Relaxed structures: Pm-3n V3Ge(110) on P-4m2 AlInP2(100) [zincblende (110)]

2 cells of V3Ge(110) on 3 of AlInP2(100), with [1-10] along [011]; the film is strained by +4.2% and +3.6% in the plane and −3.2% along its normal. The learned potential PET-MAD placed the film on the substrate, for up to three pairs of terminations. DFT then relaxed up to 6 Å on each side of the interface, with the rest of the substrate held and the rest of the film rigid, and the same atoms of each slab alone.

The interface (15 Al, 16 Ge, 15 In, 30 P and 48 V atoms), relaxed in r2SCAN+rVV10:
124
Lattice="3.9996 5.688 0 -7.9992 5.688 0 0 0 44.8" pbc="T T F"
P -2.005 3.938 6.836
P 1.995 3.938 6.836
P -2.005 9.625 6.836
In -4.005 5.266 7.418
In -0.006 5.266 7.418
In -4.005 10.954 7.418
Al -1.999 2.82 8.924
Al -5.999 8.508 8.924
Al -1.999 8.508 8.924
P 0 1.528 8.973
P -4 7.216 8.973
P 0 7.216 8.973
P -1.998 4.105 10.967
P 2.001 4.105 10.967
In -3.997 5.67 11.014
In 0.002 5.67 11.014
P -1.999 9.793 10.967
In -3.997 11.358 11.014
P 0 1.55 12.982
Al -2 2.844 12.982
Al 2 2.844 12.982
P -4 7.238 12.982
P 0 7.238 12.982
Al -2 8.532 12.982
In 0 0 14.982
P -2 4.138 14.982
P 2 4.138 14.982
In -4 5.688 14.982
In 0 5.688 14.982
P -2 9.826 14.982
P 0 1.55 16.982
Al -2 2.844 16.982
Al 2 2.844 16.982
P -4 7.238 16.982
P 0 7.238 16.982
Al -2 8.532 16.982
In 0 0 18.981
P -2 4.138 18.981
P 2 4.138 18.981
In -4 5.688 18.981
In 0 5.688 18.981
P -2 9.826 18.981
Al -1.97 2.788 20.894
P -4.056 7.358 20.884
Al -1.973 8.462 20.911
P 0.044 7.191 21.015
P 0.021 1.519 21.076
Al 1.948 2.953 21.139
In -4.003 5.47 22.464
P -1.812 4.269 22.659
P -2.072 9.778 22.807
In 0.066 0.126 23.229
In 0.033 6.081 23.35
P 2.037 4.064 23.466
Al -2.686 3.25 24.53
P -4.396 6.018 24.901
Al -1.5 9.401 25.108
Al -5.546 8.146 25.222
P -1.552 1.147 25.615
P -1.409 5.316 25.727
V 0.952 4.717 25.895
V 0.018 7.317 25.938
V -4.215 10.458 25.859
V -2.922 7.31 26.052
V -3.518 4.626 26.819
V -1.535 3.211 26.944
V -5.622 6.012 26.893
V 0.423 1.761 26.97
V -5.026 8.941 27.581
V -2.099 8.879 27.586
V 1.899 5.997 27.744
V -1.077 6.13 27.838
Ge 0.46 3.94 28.474
Ge -3.595 6.785 28.482
Ge 0.428 8.187 28.464
Ge -3.593 10.982 28.458
V -1.023 1.8 29.234
V -5.076 4.629 29.187
V -2.121 4.59 29.243
V -6.086 7.453 29.186
V 2.441 4.625 30.098
V 0.447 6.047 30.106
V -1.562 7.471 30.107
V -3.562 8.902 30.095
V -7.058 6.039 30.927
V -4.068 6.035 30.936
V -3.055 3.202 30.954
V -0.066 3.202 30.952
Ge -1.563 5.336 31.683
Ge 2.439 6.758 31.684
Ge -5.562 8.18 31.683
Ge -1.56 9.602 31.684
V 0.948 4.641 32.453
V -3.051 7.485 32.453
V -0.074 7.454 32.45
V -4.073 10.298 32.45
V 0.437 1.783 33.283
V -1.56 3.202 33.278
V -3.562 4.627 33.283
V -5.56 6.046 33.278
V 1.918 6.022 34.166
V -1.038 6.074 34.166
V -5.038 8.918 34.166
V -2.081 8.866 34.166
Ge 0.442 3.918 34.897
Ge -3.557 6.762 34.897
Ge 0.435 8.176 34.898
Ge -3.565 11.02 34.898
V -0.998 1.871 35.66
V -2.123 4.538 35.658
V -4.998 4.715 35.66
V -6.123 7.383 35.658
V 2.437 4.627 36.506
V 0.44 6.046 36.497
V -1.562 7.471 36.506
V -3.559 8.89 36.497
V -3.092 3.16 37.371
V -0.029 3.259 37.37
V -7.091 6.004 37.371
V -4.028 6.103 37.37
Ge -1.525 1.12 37.988
Ge -5.524 3.965 37.988
Ge -1.595 5.287 37.989
Ge -5.594 8.131 37.989

The strained slab of Pm-3n V3Ge(110) alone (16 Ge and 48 V atoms), relaxed in r2SCAN+rVV10:
64
Lattice="3.9996 5.688 0 -7.9992 5.688 0 0 0 25.6" pbc="T T F"
V 0.864 4.507 6.888
V -3.155 7.368 6.888
V 0.061 7.588 6.886
V -3.973 10.455 6.887
V 0.445 1.79 7.78
V -1.563 3.214 7.778
V -3.555 4.636 7.778
V -5.551 6.059 7.778
V 1.88 5.964 8.222
V -0.991 6.149 8.22
V -2.123 8.811 8.219
V -4.99 8.993 8.223
Ge 0.474 3.97 9.281
Ge -3.523 6.811 9.283
Ge 0.408 8.147 9.283
Ge -3.587 10.988 9.282
V -1.044 1.805 9.913
V -2.069 4.618 9.912
V -5.044 4.652 9.912
V -6.069 7.465 9.912
V 2.442 4.635 10.866
V 0.442 6.056 10.859
V -1.557 7.479 10.864
V -3.557 8.901 10.859
V -3.051 3.216 11.667
V -0.062 3.209 11.665
V -7.051 6.06 11.666
V -4.062 6.053 11.668
Ge -1.558 5.346 12.415
Ge 2.444 6.768 12.415
Ge -5.558 8.19 12.415
Ge -1.556 9.612 12.415
V 0.953 4.65 13.184
V -3.047 7.494 13.184
V -0.069 7.464 13.181
V -4.069 10.308 13.181
V 0.442 1.793 14.014
V -1.556 3.212 14.009
V -3.558 4.636 14.014
V -5.555 6.056 14.009
V 1.923 6.031 14.897
V -1.034 6.084 14.897
V -5.034 8.928 14.897
V -2.077 8.875 14.897
Ge 0.447 3.928 15.628
Ge -3.553 6.772 15.628
Ge 0.439 8.186 15.629
Ge -3.56 11.03 15.629
V -0.994 1.881 16.391
V -2.119 4.548 16.389
V -4.994 4.724 16.391
V -6.118 7.392 16.389
V 2.442 4.636 17.237
V 0.445 6.056 17.228
V -1.558 7.48 17.237
V -3.555 8.9 17.228
V -3.087 3.17 18.102
V -0.024 3.268 18.101
V -7.087 6.014 18.102
V -4.024 6.112 18.101
Ge -1.52 1.13 18.719
Ge -5.52 3.974 18.719
Ge -1.59 5.297 18.72
Ge -5.59 8.141 18.72

The interface (15 Al, 16 Ge, 15 In, 30 P and 48 V atoms), relaxed in r2SCAN+rVV10:
124
Lattice="3.9996 5.688 0 -7.9992 5.688 0 0 0 44.8" pbc="T T F"
P -0.003 1.447 6.865
P -4.002 7.135 6.865
P -0.003 7.135 6.865
Al -2.002 2.474 7.539
Al -6.002 8.162 7.539
Al -2.002 8.162 7.539
In 0.002 0.021 8.99
In -3.998 5.709 8.99
In 0.002 5.709 8.99
P -2 4.163 9.158
P 2 4.163 9.158
P -2 9.851 9.158
P 0.001 1.526 11.077
Al -1.999 2.829 11.134
P -3.999 7.214 11.077
P 0.001 7.214 11.077
Al -5.998 8.517 11.134
Al -1.998 8.517 11.134
In 0 0 13.106
P -2 4.138 13.106
P 2 4.138 13.106
In -4 5.688 13.106
In 0 5.688 13.106
P -2 9.826 13.106
P 0 1.55 15.106
Al -2 2.844 15.106
Al 2 2.844 15.106
P -4 7.238 15.106
P 0 7.238 15.106
Al -2 8.532 15.106
In 0 0 17.106
P -2 4.138 17.106
P 2 4.138 17.106
In -4 5.688 17.106
In 0 5.688 17.106
P -2 9.826 17.106
P 0 1.55 19.106
Al -2 2.844 19.106
Al 2 2.844 19.106
P -4 7.238 19.106
P 0 7.238 19.106
Al -2 8.532 19.106
P 2.008 4.176 21.001
In -4.011 5.545 21.014
P -1.898 4.203 21.08
In -0.056 0.114 21.231
In 0.074 5.774 21.158
P -2.091 9.765 21.162
Al -5.929 8.326 22.791
Al -2.088 8.193 23.04
P -4.045 6.873 23.125
P 0.173 7.443 23.139
Al -1.946 3.224 23.233
P -0.052 1.731 23.395
In -5.899 5.053 24.242
In -4.752 9.93 24.428
In 1.415 6.412 25.116
P -2.108 4.857 25.405
P -2.36 8.47 25.499
V -4.122 6.237 25.715
P -6.036 7.97 25.7
V 0.19 0.636 25.768
V -3.972 3.085 25.844
V -0.452 3.031 25.866
V 1.771 4.328 26.992
V -4.153 8.575 27.04
V -0.23 5.597 27.051
V -2.126 6.91 27.078
V -5.598 4.251 27.39
V -1.638 1.519 27.6
V -2.74 4.208 27.616
V -6.678 7.184 27.769
Ge -0.145 7.849 28.439
Ge -4.119 10.766 28.378
Ge -0.225 3.517 28.511
Ge -4.235 6.323 28.459
V -1.681 5.681 29.225
V 1.326 5.696 29.168
V -5.646 8.618 29.238
V -2.649 8.565 29.161
V -0.173 1.423 30.046
V -2.192 2.828 30.08
V -4.19 4.255 30.053
V -6.158 5.676 30.091
V 0.338 4.261 30.941
V -3.653 7.102 30.908
V -0.669 7.094 30.918
V -4.653 9.951 30.896
Ge -2.175 4.962 31.663
Ge 1.822 6.384 31.662
Ge -6.175 7.806 31.663
Ge -2.178 9.228 31.662
V -3.666 2.845 32.432
V -0.689 2.814 32.429
V -7.666 5.689 32.432
V -4.689 5.658 32.429
V 1.824 4.25 33.257
V -0.178 5.675 33.262
V -2.175 7.094 33.257
V -4.178 8.519 33.262
V -1.654 1.434 34.145
V -2.697 4.226 34.145
V -5.653 4.278 34.145
V -6.696 7.069 34.145
Ge -0.181 3.536 34.877
Ge -4.18 6.38 34.877
Ge -0.173 7.81 34.876
Ge -4.173 10.654 34.876
V 1.261 5.587 35.637
V -1.614 5.763 35.639
V -2.738 8.431 35.637
V -5.613 8.607 35.639
V -0.175 1.406 36.476
V -2.178 2.831 36.485
V -4.175 4.25 36.476
V -6.177 5.675 36.485
V -0.644 7.151 37.349
V -4.643 9.995 37.349
V 0.293 4.208 37.35
V -3.707 7.052 37.35
Ge -2.14 5.013 37.967
Ge 1.79 6.335 37.968
Ge -6.14 7.856 37.967
Ge -2.21 9.179 37.968

The interface (15 Al, 16 Ge, 15 In, 30 P and 48 V atoms), relaxed in r2SCAN+rVV10:
124
Lattice="3.9996 5.688 0 -7.9992 5.688 0 0 0 46.08" pbc="T T F"
P -0.003 1.447 6.998
P -4.002 7.135 6.998
P -0.003 7.135 6.998
Al -2.002 2.474 7.672
Al -6.002 8.162 7.672
Al -2.002 8.162 7.672
In 0.002 0.021 9.123
In -3.998 5.709 9.123
In 0.002 5.709 9.123
P -2 4.163 9.29
P 2 4.163 9.29
P -2 9.851 9.29
P 0.001 1.526 11.209
P -3.999 7.214 11.209
P 0.001 7.214 11.209
Al -1.999 2.829 11.267
Al -5.998 8.517 11.267
Al -1.998 8.517 11.267
In 0 0 13.239
P -2 4.138 13.239
P 2 4.138 13.239
In -4 5.688 13.239
In 0 5.688 13.239
P -2 9.826 13.239
P 0 1.55 15.238
Al -2 2.844 15.238
Al 2 2.844 15.238
P -4 7.238 15.238
P 0 7.238 15.238
Al -2 8.532 15.238
In 0 0 17.238
P -2 4.138 17.238
P 2 4.138 17.238
In -4 5.688 17.238
In 0 5.688 17.238
P -2 9.826 17.238
P 0 1.55 19.238
Al -2 2.844 19.238
Al 2 2.844 19.238
P -4 7.238 19.238
P 0 7.238 19.238
Al -2 8.532 19.238
In -4.023 11.207 21.068
P -1.973 4.207 21.202
P -1.955 9.781 21.245
P 1.93 4.099 21.281
In -4.003 5.711 21.283
In 0.038 5.796 21.333
P -0.065 1.49 22.913
Al -1.883 8.447 23.223
Al 1.896 2.737 23.267
Al -1.881 3.009 23.266
P -4.002 7.299 23.303
P 0.154 7.233 23.477
In -7.796 5.707 24.86
In -0.646 5.01 24.966
P -1.777 9.738 25.211
In -4.491 6.62 25.713
P 1.185 2.625 25.755
Ge 2.21 4.967 26.448
Ge -1.799 7.643 26.55
P -2.107 3.261 26.637
V 0.606 6.908 26.931
V -0.454 1.539 27.085
V -4.301 4.137 27.087
V -3.37 9.726 27.081
V 0.141 4.012 27.811
V -1.844 5.398 27.886
V -5.768 8.412 27.905
V -3.727 6.973 28.197
V -6.345 5.47 28.602
V -2.366 2.536 28.841
V 2.723 5.564 28.78
V -1.261 8.408 28.813
Ge 0.207 1.955 29.543
Ge 0.164 6.17 29.485
Ge -3.814 4.766 29.569
Ge -3.787 9.143 29.573
V -1.287 4.109 30.283
V 1.671 4.069 30.274
V -5.327 6.917 30.256
V -2.326 6.915 30.297
V 2.165 6.926 31.151
V 0.183 8.338 31.167
V -1.811 9.785 31.192
V -3.81 11.202 31.175
V 0.694 2.676 31.994
V -3.305 5.52 31.994
V -0.331 5.495 31.993
V -4.33 8.339 31.993
Ge -1.816 3.373 32.761
Ge 2.18 4.796 32.762
Ge -5.816 6.218 32.761
Ge -1.819 7.64 32.762
V -0.328 1.225 33.531
V -4.328 4.069 33.531
V 0.694 6.943 33.528
V -3.306 9.787 33.528
V 0.187 4.09 34.342
V -1.813 5.514 34.335
V -3.813 6.934 34.342
V -5.813 8.358 34.335
V -2.344 2.627 35.242
V -6.343 5.471 35.242
V 2.675 5.495 35.271
V -1.325 8.339 35.271
Ge 0.198 1.971 35.92
Ge -3.802 4.815 35.92
Ge 0.174 6.207 35.943
Ge -3.826 9.052 35.943
V -1.254 4.167 36.768
V -5.254 7.01 36.768
V 1.62 3.992 36.938
V -2.379 6.836 36.938
V 2.193 6.963 37.5
V 0.203 8.373 37.498
V -1.806 9.807 37.5
V -3.796 11.217 37.498
V -0.337 5.443 38.326
V -4.337 8.287 38.326
V 0.552 2.467 38.395
V -3.447 5.311 38.395
Ge -1.814 3.375 39.1
Ge -5.814 6.219 39.1

The strained slab of Pm-3n V3Ge(110) alone (16 Ge and 48 V atoms), relaxed in r2SCAN+rVV10:
64
Lattice="3.9996 5.688 0 -7.9992 5.688 0 0 0 25.92" pbc="T T F"
Ge 2.143 4.693 6.602
Ge -1.864 7.542 6.601
V 0.497 6.621 7.326
V -3.499 9.472 7.32
V -0.326 1.071 7.398
V -4.4 3.967 7.399
V 0.17 4.095 8.233
V -1.793 5.492 8.231
V -3.826 6.93 8.229
V -5.8 8.335 8.229
V -2.387 2.561 8.82
V -6.389 5.396 8.81
V 2.726 5.565 8.928
V -1.263 8.401 8.928
Ge 0.167 1.923 9.771
Ge -3.83 4.765 9.773
Ge 0.201 6.228 9.797
Ge -3.8 9.068 9.791
V 1.671 4.05 10.476
V -1.326 4.055 10.462
V -5.323 6.903 10.464
V -2.332 6.896 10.477
V 2.183 6.923 11.388
V 0.191 8.339 11.381
V -1.819 9.765 11.39
V -3.81 11.18 11.382
V 0.694 2.662 12.195
V -3.305 5.506 12.195
V -0.331 5.481 12.195
V -4.33 8.325 12.195
Ge -1.816 3.359 12.963
Ge 2.18 4.781 12.963
Ge -5.816 6.203 12.963
Ge -1.819 7.625 12.963
V -0.328 1.211 13.732
V -4.327 4.055 13.732
V 0.694 6.929 13.73
V -3.305 9.773 13.73
V 0.187 4.076 14.543
V -1.813 5.5 14.537
V -3.813 6.92 14.543
V -5.813 8.344 14.537
V -2.344 2.613 15.443
V -6.343 5.457 15.443
V 2.675 5.481 15.473
V -1.324 8.325 15.473
Ge 0.198 1.957 16.121
Ge -3.802 4.801 16.121
Ge 0.174 6.193 16.145
Ge -3.825 9.037 16.145
V -1.254 4.152 16.969
V -5.254 6.996 16.969
V 1.62 3.978 17.14
V -2.379 6.822 17.14
V 2.194 6.948 17.701
V 0.203 8.358 17.699
V -1.806 9.792 17.701
V -3.796 11.203 17.699
V -0.337 5.428 18.528
V -4.337 8.272 18.528
V 0.553 2.453 18.596
V -3.447 5.297 18.596
Ge -1.814 3.361 19.301
Ge -5.814 6.205 19.301
